Relaxed point defects in Ge8Te7Se (R3m)

Each is one defect in a periodic cell, named by the atoms that it adds and removes. Nearby atoms may have rearranged, and its site needn't be the most stable one. Unless it was free, the lattice is the bulk crystal's, which may come from another functional.

One interstitial Te atom (Ge32Se4Te29, charge -3, atomic moments summing to 0.5 μB), relaxed in r2SCAN+rVV10:
65
Lattice="-8.2838 -4.7827 7.2076 0 9.5653 7.2076 -8.2838 4.7827 -7.2076" pbc="T T T"
Ge -8.375 4.781 -7.044
Te -8.341 7.121 -5.083
Te -10.351 3.451 -4.856
Ge -4.144 2.383 -3.536
Ge -12.535 2.405 -3.444
Te -4.157 4.518 -1.662
Te -6.314 8.27 -1.69
Te -12.458 4.675 -1.49
Te -8.328 4.673 -1.469
Te -10.391 8.386 -1.522
Te -6.174 0.935 -1.408
Te -14.55 1.024 -1.374
Te -10.379 1.028 -1.44
Te -8.483 11.849 -1.394
Te -2.219 0.99 -1.219
Ge -8.314 7.222 -0.087
Ge -6.221 3.673 0.043
Ge -10.362 3.721 0.126
Ge -8.288 0.1 0.167
Ge -4.203 0.039 0.452
Ge -10.181 10.816 0.573
Te -6.227 5.894 1.921
Te -8.29 2.225 2.046
Te -10.409 5.891 2.015
Te -14.583 5.963 1.97
Te -6.226 12.908 2.11
Se -12.495 2.253 2.176
Te -12.593 9.427 2.173
Se -4.097 2.449 2.32
Se -8.392 9.449 2.346
Ge -3.964 5.209 3.443
Ge -12.487 4.808 3.494
Ge -5.975 8.539 3.541
Ge -14.406 1.344 3.594
Ge -10.518 1.318 3.561
Ge -6.043 1.434 3.632
Ge -8.266 4.991 3.595
Ge -2.215 1.5 3.722
Ge -8.227 11.772 3.681
Ge -10.283 8.547 3.751
Ge -14.6 8.462 3.867
Te -3.272 7.956 4.034
Te -10.43 3.442 5.412
Te -6.173 3.526 5.506
Te -8.272 7.072 5.511
Te -8.294 -0.263 5.583
Te -12.612 7.096 5.566
Te -4.124 7.046 6.542
Ge -8.252 2.349 6.93
Ge -12.468 2.54 7.06
Ge -10.311 -1.2 7.24
Ge -4.169 2.591 7.194
Ge -14.521 6.074 7.223
Ge -10.345 6.118 7.177
Ge -12.426 9.437 7.248
Ge -6.285 -1.063 7.268
Ge -6.514 5.994 7.523
Se -8.513 4.589 8.292
Te -12.521 4.721 8.77
Te -10.266 1.082 8.876
Te -10.37 8.065 9.266
Te -6.438 8.031 9.477
Ge -8.369 0.218 10.691
Ge -8.746 4.39 10.655
Ge -8.485 6.917 11.022

One interstitial Ge atom (Ge33Se4Te28, charge +2), loosely relaxed in r2SCAN+rVV10:
65
Lattice="-8.2838 -4.7827 7.2076 0 9.5653 7.2076 -8.2838 4.7827 -7.2076" pbc="T T T"
Te -8.317 7.068 -5.19
Te -10.362 3.49 -5.124
Te -6.189 3.475 -5.107
Ge -8.247 9.634 -3.494
Ge -4.143 2.585 -3.436
Te -14.536 1.104 -1.585
Te -10.327 1.104 -1.579
Te -12.429 4.675 -1.575
Te -6.213 1.108 -1.51
Te -2.077 1.109 -1.507
Te -8.216 4.757 -1.489
Te -10.366 8.254 -1.477
Te -8.288 11.817 -1.495
Te -4.141 4.677 -1.335
Te -6.221 8.296 -1.138
Ge -8.271 0.112 0.015
Ge -10.326 3.723 0.009
Ge -6.27 3.704 0.132
Ge -8.384 7.112 0.087
Ge -4.139 7.422 0.544
Se -12.44 2.02 1.462
Te -8.254 2.284 2.01
Te -10.391 -1.309 2.097
Te -6.213 -1.302 2.081
Te -14.496 5.832 2.097
Te -10.361 5.843 2.095
Te -12.432 9.44 2.11
Te -6.255 5.824 2.166
Te -2.036 5.822 2.172
Se -4.142 2.292 2.297
Se -8.265 9.543 2.304
Te -4.144 9.575 2.277
Ge -14.347 1.243 3.105
Ge -10.511 1.246 3.082
Ge -4.14 -2.267 3.626
Ge -4.14 4.706 3.613
Ge -12.423 4.977 3.595
Ge -8.324 11.942 3.588
Ge -6.073 1.338 3.654
Ge -2.199 1.343 3.653
Ge -8.318 4.86 3.713
Ge -10.226 8.573 3.65
Ge -6.35 8.572 3.715
Ge -12.41 2.429 4.491
Te -12.432 6.922 5.576
Te -8.361 -0.029 5.72
Te -6.212 3.464 5.724
Te -8.289 7.035 5.706
Te -4.147 7.062 5.76
Te -10.344 3.517 6.078
Ge -12.43 9.629 7.09
Ge -8.293 -4.676 7.22
Ge -6.238 -1.058 7.211
Ge -10.379 6.08 7.244
Ge -4.14 9.555 7.186
Ge -10.299 -1.08 7.349
Ge -8.174 2.318 7.288
Ge -4.142 2.53 7.288
Ge -14.476 6.071 7.253
Ge -6.187 6.085 7.326
Ge -2.096 6.091 7.324
Se -8.313 4.764 9.517
Ge -8.243 7.158 10.792
Ge -10.217 3.79 10.93
Ge -6.341 3.793 10.855

One interstitial Ge atom (Ge33Se4Te28, charge +1, atomic moments summing to 0.5 μB), loosely relaxed in r2SCAN+rVV10:
65
Lattice="-8.2838 -4.7827 7.2076 0 9.5653 7.2076 -8.2838 4.7827 -7.2076" pbc="T T T"
Te -8.3 7.063 -5.157
Te -10.366 3.498 -5.121
Te -6.2 3.474 -5.101
Ge -8.323 2.409 -3.602
Ge -4.142 2.511 -3.5
Ge -8.274 9.646 -3.506
Te -14.526 1.085 -1.582
Te -10.334 1.085 -1.577
Te -12.427 4.664 -1.577
Te -6.219 1.105 -1.517
Te -2.071 1.103 -1.513
Te -8.256 4.766 -1.468
Te -10.419 8.275 -1.491
Te -8.316 11.838 -1.504
Te -4.137 4.585 -1.338
Te -6.417 8.319 -1.196
Ge -8.283 0.119 0.027
Ge -10.336 3.714 0.027
Ge -6.228 10.843 0.049
Ge -8.48 7.19 0.132
Ge -6.308 3.72 0.163
Ge -4.168 7.392 0.297
Se -12.439 2.002 1.513
Te -8.262 2.284 2.033
Te -10.374 -1.326 2.082
Te -6.205 -1.295 2.079
Te -14.465 5.781 2.145
Te -10.385 5.791 2.144
Te -6.235 5.856 2.128
Te -2.053 5.858 2.121
Te -12.431 9.427 2.107
Te -4.145 9.551 2.19
Se -4.138 2.306 2.287
Se -8.294 9.53 2.308
Ge -10.562 1.26 3.125
Ge -14.291 1.262 3.168
Ge -4.14 -2.26 3.63
Ge -6.08 1.361 3.646
Ge -2.194 1.362 3.65
Ge -4.137 4.746 3.572
Ge -12.415 4.905 3.676
Ge -8.304 4.879 3.73
Ge -10.247 8.558 3.667
Ge -6.344 8.583 3.684
Ge -12.374 2.41 4.673
Te -12.439 6.895 5.601
Te -8.321 -0.036 5.73
Te -6.152 3.482 5.703
Te -8.262 7.054 5.693
Te -4.148 7.083 5.752
Te -10.147 3.542 6.005
Ge -12.428 9.609 7.108
Ge -8.285 -4.675 7.219
Ge -6.226 -1.074 7.223
Ge -10.358 6.079 7.25
Ge -4.142 9.576 7.181
Ge -8.083 2.357 7.3
Ge -4.143 2.536 7.294
Ge -6.186 6.104 7.32
Ge -2.105 6.111 7.321
Ge -10.268 -1.074 7.368
Se -8.286 4.744 9.512
Ge -8.243 7.17 10.791
Ge -10.231 3.795 10.889
Ge -6.324 3.774 10.864

Se in place of one Ge atom (Ge31Se5Te28, charge +2), loosely relaxed in r2SCAN+rVV10:
64
Lattice="-8.2838 -4.7827 7.2076 0 9.5653 7.2076 -8.2838 4.7827 -7.2076" pbc="T T T"
Te -10.367 3.484 -5.113
Te -6.208 3.483 -5.112
Te -8.285 7.055 -5.088
Te -14.504 1.111 -1.503
Te -10.337 1.066 -1.497
Te -6.24 1.071 -1.492
Te -2.076 1.107 -1.5
Te -12.459 4.707 -1.503
Te -8.29 4.69 -1.502
Te -4.113 4.707 -1.499
Te -10.372 8.263 -1.524
Te -6.203 8.267 -1.526
Te -8.289 11.843 -1.478
Ge -8.279 7.179 -0.072
Ge -12.444 0.006 0.002
Ge -8.288 0.034 0.002
Ge -4.127 0.004 0.004
Ge -10.349 3.702 0.037
Ge -6.22 3.707 0.036
Ge -10.364 10.887 0.111
Ge -6.205 10.884 0.118
Te -8.287 2.18 1.901
Te -10.478 5.927 1.998
Te -6.097 5.931 2.001
Te -10.377 -1.277 2.128
Te -6.194 -1.284 2.13
Te -2.065 5.847 2.131
Te -14.507 5.853 2.126
Te -12.429 9.477 2.154
Te -4.148 9.476 2.158
Se -12.442 2.321 2.272
Se -4.131 2.317 2.27
Se -8.29 9.497 2.279
Se -8.287 5.006 3.2
Ge -12.426 -2.315 3.635
Ge -4.139 -2.313 3.634
Ge -14.385 1.337 3.633
Ge -10.439 1.341 3.576
Ge -6.123 1.337 3.579
Ge -2.176 1.338 3.626
Ge -12.465 4.666 3.565
Ge -4.097 4.667 3.569
Ge -8.283 11.946 3.573
Ge -10.247 8.573 3.655
Ge -6.322 8.577 3.653
Te -10.326 3.534 5.711
Te -6.251 3.53 5.712
Te -8.288 -0.055 5.768
Te -8.286 7.032 5.804
Te -12.42 7.102 5.791
Te -4.162 7.1 5.792
Ge -8.284 -4.661 7.249
Ge -8.283 2.43 7.195
Ge -12.417 2.5 7.166
Ge -4.154 2.501 7.164
Ge -10.325 -1.071 7.306
Ge -6.241 -1.071 7.299
Ge -10.385 6.084 7.342
Ge -6.184 6.081 7.349
Se -8.285 4.73 9.527
Ge -8.277 0.068 10.833
Ge -8.281 7.138 10.808
Ge -10.232 3.765 10.9
Ge -6.326 3.77 10.894

Se in place of one Ge atom (Ge31Se5Te28, charge +1, atomic moments summing to 0.6 μB), loosely relaxed in r2SCAN+rVV10:
64
Lattice="-8.2838 -4.7827 7.2076 0 9.5653 7.2076 -8.2838 4.7827 -7.2076" pbc="T T T"
Te -10.363 3.481 -5.118
Te -6.212 3.48 -5.115
Te -8.286 7.065 -5.08
Te -14.506 1.114 -1.5
Te -10.347 1.057 -1.53
Te -6.227 1.066 -1.526
Te -2.071 1.111 -1.5
Te -12.448 4.686 -1.499
Te -8.289 4.662 -1.497
Te -4.126 4.688 -1.494
Te -10.36 8.272 -1.519
Te -6.214 8.273 -1.519
Te -8.29 11.848 -1.463
Ge -8.279 7.172 -0.058
Ge -12.427 0.019 -0.008
Ge -8.284 0.004 -0.005
Ge -4.138 0.018 -0.007
Ge -10.341 3.664 0.044
Ge -6.228 3.673 0.045
Ge -10.364 10.904 0.127
Ge -6.207 10.902 0.132
Te -8.288 2.136 1.918
Te -10.475 5.905 1.991
Te -6.098 5.913 1.994
Te -10.372 -1.289 2.114
Te -6.202 -1.293 2.112
Te -14.51 5.87 2.13
Te -2.063 5.865 2.129
Te -12.437 9.462 2.139
Te -4.14 9.464 2.142
Se -8.288 9.457 2.246
Se -12.44 2.319 2.294
Se -4.134 2.317 2.29
Se -8.288 5.024 3.22
Ge -12.431 -2.304 3.627
Ge -4.132 -2.301 3.624
Ge -10.441 1.344 3.593
Ge -6.124 1.34 3.592
Ge -2.176 1.356 3.645
Ge -12.462 4.716 3.586
Ge -4.099 4.717 3.586
Ge -8.283 11.921 3.555
Ge -14.387 1.355 3.652
Ge -10.233 8.538 3.65
Ge -6.334 8.543 3.651
Te -10.33 3.531 5.692
Te -6.241 3.524 5.692
Te -8.287 -0.057 5.779
Te -12.432 7.094 5.79
Te -8.289 7.055 5.78
Te -4.149 7.092 5.788
Ge -8.281 2.444 7.193
Ge -12.417 2.508 7.184
Ge -4.153 2.508 7.18
Ge -8.284 -4.666 7.252
Ge -10.337 -1.064 7.312
Ge -6.229 -1.06 7.307
Ge -10.37 6.097 7.323
Ge -6.202 6.089 7.323
Se -8.287 4.739 9.528
Ge -8.282 0.082 10.842
Ge -8.282 7.175 10.805
Ge -10.236 3.782 10.899
Ge -6.33 3.785 10.896

Te in place of one Ge atom (Ge31Se4Te29, charge +2), relaxed in r2SCAN+rVV10:
64
Lattice="-8.2838 -4.7827 7.2076 0 9.5653 7.2076 -8.2838 4.7827 -7.2076" pbc="T T T"
Te -10.363 3.483 -5.131
Te -6.211 3.478 -5.132
Te -8.286 7.052 -5.102
Te -14.509 1.103 -1.518
Te -10.361 1.085 -1.531
Te -6.217 1.086 -1.527
Te -2.067 1.099 -1.518
Te -12.446 4.673 -1.514
Te -8.289 4.673 -1.481
Te -4.127 4.673 -1.511
Te -10.34 8.265 -1.518
Te -6.233 8.266 -1.525
Te -8.289 11.844 -1.49
Ge -12.454 0.019 -0.012
Ge -4.111 0.018 -0.011
Ge -8.287 0.116 -0.043
Ge -10.366 3.674 0.017
Ge -6.204 3.678 0.016
Ge -8.278 7.174 -0.041
Ge -10.356 10.896 0.108
Ge -6.214 10.893 0.113
Te -8.287 2.178 2.005
Te -10.557 5.913 1.972
Te -6.017 5.916 1.979
Te -10.37 -1.287 2.106
Te -6.204 -1.289 2.106
Te -14.523 5.86 2.116
Te -2.051 5.857 2.113
Te -12.442 9.455 2.115
Te -4.133 9.455 2.115
Se -12.45 2.295 2.281
Se -4.124 2.295 2.282
Se -8.288 9.485 2.279
Te -8.284 4.939 3.447
Ge -12.426 -2.291 3.615
Ge -4.139 -2.287 3.615
Ge -14.404 1.336 3.632
Ge -2.162 1.339 3.63
Ge -10.495 1.367 3.637
Ge -6.07 1.363 3.643
Ge -12.507 4.706 3.588
Ge -4.051 4.708 3.589
Ge -6.305 8.593 3.649
Ge -8.281 11.937 3.552
Ge -10.262 8.59 3.653
Te -10.354 3.512 5.719
Te -6.217 3.512 5.72
Te -8.29 -0.085 5.766
Te -12.435 7.084 5.774
Te -8.287 7.099 5.821
Te -4.148 7.082 5.774
Ge -8.282 -4.678 7.224
Ge -8.281 2.41 7.199
Ge -12.457 2.518 7.181
Ge -4.111 2.52 7.184
Ge -10.334 -1.087 7.304
Ge -6.233 -1.082 7.298
Ge -10.41 6.129 7.369
Ge -6.16 6.127 7.377
Se -8.288 4.705 9.502
Ge -8.283 0.061 10.822
Ge -8.281 7.149 10.789
Ge -10.227 3.764 10.885
Ge -6.339 3.768 10.88

Te in place of one Ge atom (Ge31Se4Te29, charge +1, atomic moments summing to 0.6 μB), loosely relaxed in r2SCAN+rVV10:
64
Lattice="-8.2838 -4.7827 7.2076 0 9.5653 7.2076 -8.2838 4.7827 -7.2076" pbc="T T T"
Te -10.361 3.484 -5.124
Te -6.213 3.482 -5.124
Te -8.285 7.061 -5.087
Te -14.512 1.106 -1.514
Te -10.36 1.063 -1.546
Te -6.214 1.069 -1.543
Te -2.064 1.102 -1.516
Te -12.445 4.685 -1.509
Te -8.29 4.661 -1.483
Te -4.131 4.685 -1.501
Te -10.342 8.268 -1.511
Te -6.229 8.267 -1.513
Te -8.289 11.849 -1.473
Ge -12.438 0.022 -0.02
Ge -4.127 0.021 -0.02
Ge -8.284 0.078 -0.002
Ge -10.347 3.649 0.04
Ge -6.225 3.657 0.044
Ge -8.278 7.172 -0.039
Ge -10.359 10.901 0.123
Ge -6.212 10.898 0.127
Te -8.289 2.133 1.962
Te -10.549 5.894 1.969
Te -6.024 5.903 1.974
Te -10.374 -1.283 2.109
Te -6.202 -1.286 2.106
Te -14.526 5.866 2.114
Te -2.046 5.864 2.113
Te -12.442 9.463 2.125
Te -4.131 9.464 2.125
Se -8.288 9.456 2.247
Se -12.455 2.308 2.292
Se -4.12 2.308 2.289
Te -8.288 4.93 3.439
Ge -12.435 -2.296 3.624
Ge -4.133 -2.291 3.623
Ge -14.401 1.343 3.648
Ge -10.469 1.341 3.602
Ge -6.1 1.339 3.602
Ge -2.163 1.349 3.641
Ge -12.499 4.714 3.583
Ge -4.063 4.717 3.581
Ge -6.318 8.57 3.649
Ge -8.281 11.92 3.552
Ge -10.248 8.567 3.652
Te -10.344 3.513 5.705
Te -6.227 3.508 5.704
Te -8.289 -0.061 5.761
Te -12.441 7.094 5.781
Te -8.285 7.139 5.818
Te -4.138 7.093 5.778
Ge -8.283 -4.671 7.234
Ge -8.283 2.429 7.194
Ge -12.45 2.528 7.198
Ge -4.118 2.533 7.195
Ge -10.334 -1.076 7.298
Ge -6.234 -1.072 7.291
Ge -10.385 6.11 7.334
Ge -6.183 6.107 7.339
Se -8.288 4.736 9.513
Ge -8.281 0.076 10.834
Ge -8.283 7.172 10.794
Ge -10.236 3.777 10.88
Ge -6.331 3.781 10.877

Ge in place of one Se atom (Ge33Se3Te28, charge -2), relaxed in r2SCAN+rVV10:
64
Lattice="-8.2838 -4.7827 7.2076 0 9.5653 7.2076 -8.2838 4.7827 -7.2076" pbc="T T T"
Te -10.357 3.493 -5.147
Te -6.216 3.489 -5.147
Te -8.287 7.04 -5.08
Te -10.351 1.096 -1.534
Te -6.224 1.1 -1.534
Te -12.44 4.658 -1.483
Te -4.137 4.656 -1.483
Te -10.373 8.275 -1.507
Te -6.203 8.272 -1.509
Te -8.288 11.856 -1.545
Te -8.29 4.709 -1.423
Ge -8.283 0.12 0.016
Ge -8.283 7.208 -0.019
Ge -10.363 3.716 0.112
Ge -6.206 3.723 0.107
Te -14.487 5.804 2.041
Te -2.087 5.806 2.044
Te -10.38 -1.259 2.067
Te -6.195 -1.256 2.065
Te -8.289 2.277 2.144
Te -10.345 5.865 2.098
Te -6.232 5.87 2.102
Te -12.412 9.45 2.097
Te -4.166 9.449 2.096
Se -8.288 9.505 2.282
Se -12.382 2.328 2.356
Se -4.197 2.329 2.353
Ge -8.282 11.925 3.524
Ge -12.41 -2.286 3.593
Ge -4.155 -2.282 3.595
Ge -12.416 4.782 3.621
Ge -4.149 4.781 3.622
Ge -14.354 1.38 3.666
Ge -10.417 1.371 3.73
Ge -6.15 1.369 3.733
Ge -2.212 1.384 3.658
Ge -8.284 4.884 3.652
Ge -10.264 8.57 3.658
Ge -6.305 8.571 3.657
Te -14.51 10.592 5.579
Te -2.063 10.591 5.578
Te -8.292 -0.195 5.659
Te -8.285 7.07 5.727
Te -10.333 3.497 5.77
Te -6.238 3.497 5.769
Te -12.391 7.066 5.774
Te -4.182 7.07 5.771
Ge -8.28 -4.698 7.13
Ge -12.465 9.558 7.107
Ge -4.098 9.561 7.108
Ge -10.268 -1.126 7.24
Ge -6.3 -1.123 7.232
Ge -12.4 2.525 7.262
Ge -4.165 2.527 7.265
Ge -14.477 6.127 7.268
Ge -2.093 6.128 7.265
Ge -10.252 6.093 7.41
Ge -6.307 6.094 7.41
Ge -8.282 2.797 7.551
Ge -8.29 4.752 9.233
Ge -8.28 7.067 10.622
Ge -10.138 3.76 10.682
Ge -6.434 3.761 10.676
Ge -8.282 0.084 10.809

Ge in place of one Te atom (Ge33Se4Te27, charge -2), loosely relaxed in r2SCAN+rVV10:
64
Lattice="-8.2838 -4.7827 7.2076 0 9.5653 7.2076 -8.2838 4.7827 -7.2076" pbc="T T T"
Te -10.338 3.509 -5.072
Te -6.232 3.508 -5.074
Te -8.279 7.073 -5.092
Ge -6.226 6.115 -3.453
Ge -10.3 6.106 -3.435
Ge -8.28 2.794 -3.288
Te -10.351 1.053 -1.566
Te -6.223 1.058 -1.563
Ge -8.292 4.729 -1.571
Te -14.504 1.089 -1.506
Te -2.069 1.086 -1.507
Te -12.418 4.669 -1.499
Te -4.15 4.67 -1.499
Te -10.364 8.288 -1.511
Te -6.201 8.288 -1.514
Te -8.287 11.849 -1.469
Ge -8.275 6.973 -0.213
Ge -10.122 3.741 -0.112
Ge -6.444 3.749 -0.125
Ge -12.402 0.054 0.017
Ge -8.281 0.106 -0.007
Ge -4.159 0.054 0.018
Ge -10.328 10.885 0.16
Ge -6.236 10.882 0.162
Te -10.352 5.81 2.006
Te -6.215 5.807 2.003
Te -10.363 -1.293 2.089
Te -6.207 -1.294 2.089
Te -8.283 2.282 2.089
Te -14.503 5.872 2.076
Te -2.065 5.867 2.075
Te -12.419 9.436 2.127
Te -4.152 9.437 2.127
Se -8.284 9.334 2.188
Se -12.486 2.302 2.331
Se -4.073 2.293 2.343
Ge -12.395 4.693 3.505
Ge -4.16 4.681 3.503
Ge -8.277 4.84 3.533
Ge -12.445 -2.269 3.633
Ge -4.115 -2.271 3.633
Ge -10.492 1.385 3.627
Ge -6.06 1.384 3.634
Ge -10.146 8.492 3.588
Ge -6.411 8.497 3.585
Te -10.372 3.496 5.683
Te -6.196 3.491 5.684
Te -8.285 7.04 5.73
Te -8.287 -0.066 5.76
Te -12.466 7.09 5.807
Te -4.11 7.088 5.808
Ge -8.282 -4.662 7.249
Ge -8.278 2.424 7.155
Ge -12.443 2.499 7.22
Ge -4.113 2.495 7.219
Ge -10.362 -1.058 7.3
Ge -6.202 -1.054 7.295
Ge -10.389 6.106 7.312
Ge -6.174 6.103 7.32
Se -8.286 4.722 9.508
Ge -8.279 0.11 10.821
Ge -8.28 7.163 10.783
Ge -10.259 3.778 10.867
Ge -6.302 3.782 10.863
